Relaxed structures: I4/m Ti4O5(100) on Fm-3m Cu(111)

3 cells of Ti4O5(100) on 15 of Cu(111), with [011] along [01-1]; the film is strained by +3.9% and −2.8% in the plane and −0.4% along its normal. The learned potential PET-MAD placed the film on the substrate, for up to three pairs of terminations. DFT then relaxed up to 6 Å on each side of the interface, with the rest of the substrate held and the rest of the film rigid, and the same atoms of each slab alone.

The strained slab of I4/m Ti4O5(100) alone (60 O and 48 Ti atoms), relaxed in r2SCAN+rVV10:
108
Lattice="-3.7859 -6.5574 0 8.8338 -6.5574 0 0 0 25.6" pbc="T T F"
O 4.924 -10.912 6.666
O 0.296 -4.354 6.666
O 4.503 -4.354 6.666
O -1.771 -6.307 7.06
O 2.435 -6.308 7.06
O 6.642 -6.308 7.06
Ti 4.984 -12.626 7.203
Ti 0.358 -6.069 7.203
Ti 4.564 -6.069 7.203
O 0.369 -8.083 7.608
O 4.576 -8.083 7.609
O -0.051 -1.525 7.609
Ti 2.46 -8.136 7.943
Ti 6.666 -8.136 7.943
Ti 2.039 -1.579 7.943
Ti 4.833 -9.933 8.276
Ti 0.206 -3.375 8.275
Ti 4.412 -3.375 8.276
O 2.719 -10.143 8.403
O -1.908 -3.586 8.403
O 2.299 -3.586 8.403
Ti -1.872 -5.56 8.972
Ti 2.334 -5.56 8.971
Ti 6.541 -5.56 8.972
O 4.858 -11.968 9.079
O 0.23 -5.411 9.079
O 4.437 -5.411 9.079
O -1.737 -7.392 9.747
O 2.469 -7.391 9.747
O 6.676 -7.391 9.747
O 0.462 -9.511 10.349
O 4.669 -9.511 10.349
Ti 2.539 -9.302 10.304
Ti 6.746 -9.302 10.304
O 0.042 -2.954 10.349
Ti 2.119 -2.744 10.304
O 2.64 -11.299 10.947
O -1.987 -4.742 10.947
O 2.22 -4.742 10.947
Ti 4.717 -11.478 11.138
Ti 0.09 -4.921 11.138
Ti 4.296 -4.921 11.138
Ti -1.694 -6.667 11.638
Ti 2.513 -6.667 11.639
Ti 6.719 -6.667 11.639
O 0.392 -6.885 11.697
O 4.599 -6.885 11.697
O -0.028 -0.328 11.697
Ti 0.504 -8.85 12.349
Ti 4.711 -8.85 12.349
O 2.576 -8.687 12.324
O 6.783 -8.687 12.324
Ti 0.083 -2.292 12.349
O 2.156 -2.129 12.324
O 4.759 -10.704 12.978
O 0.132 -4.147 12.978
O 4.338 -4.147 12.978
Ti 4.809 -12.559 13.609
O -1.888 -6.168 13.632
O 2.318 -6.168 13.632
O 6.525 -6.168 13.632
Ti 0.182 -6.002 13.609
Ti 4.389 -6.002 13.609
O 0.251 -7.983 14.249
O 4.458 -7.983 14.249
O -0.17 -1.425 14.249
Ti 2.332 -8.177 14.322
Ti 6.538 -8.177 14.322
Ti 1.911 -1.619 14.322
Ti 4.787 -9.93 14.861
Ti 0.16 -3.372 14.861
Ti 4.366 -3.372 14.861
O 2.65 -10.087 14.965
O -1.977 -3.53 14.965
O 2.23 -3.53 14.965
O 4.758 -11.932 15.553
Ti -1.987 -5.482 15.645
Ti 2.219 -5.482 15.645
Ti 6.426 -5.482 15.645
O 0.131 -5.375 15.553
O 4.338 -5.375 15.553
O -1.799 -7.454 16.205
O 2.408 -7.454 16.205
O 6.614 -7.454 16.205
O 0.351 -9.393 16.845
O 4.558 -9.393 16.845
O -0.07 -2.836 16.845
Ti 2.438 -9.414 17.004
Ti 6.645 -9.414 17.004
Ti 2.018 -2.857 17.004
Ti 4.947 -11.428 17.487
Ti 0.32 -4.871 17.487
Ti 4.526 -4.871 17.487
O 2.819 -11.362 17.684
O -1.808 -4.805 17.684
O 2.398 -4.805 17.684
Ti -1.799 -6.81 17.989
Ti 2.407 -6.81 17.989
Ti 6.614 -6.81 17.989
O 0.349 -6.654 18.363
O 4.555 -6.654 18.363
O 8.762 -6.654 18.363
Ti 0.592 -8.628 18.64
Ti 4.799 -8.628 18.64
Ti 0.172 -2.071 18.64
O 2.636 -8.58 18.934
O 6.843 -8.58 18.934
O 2.216 -2.023 18.934
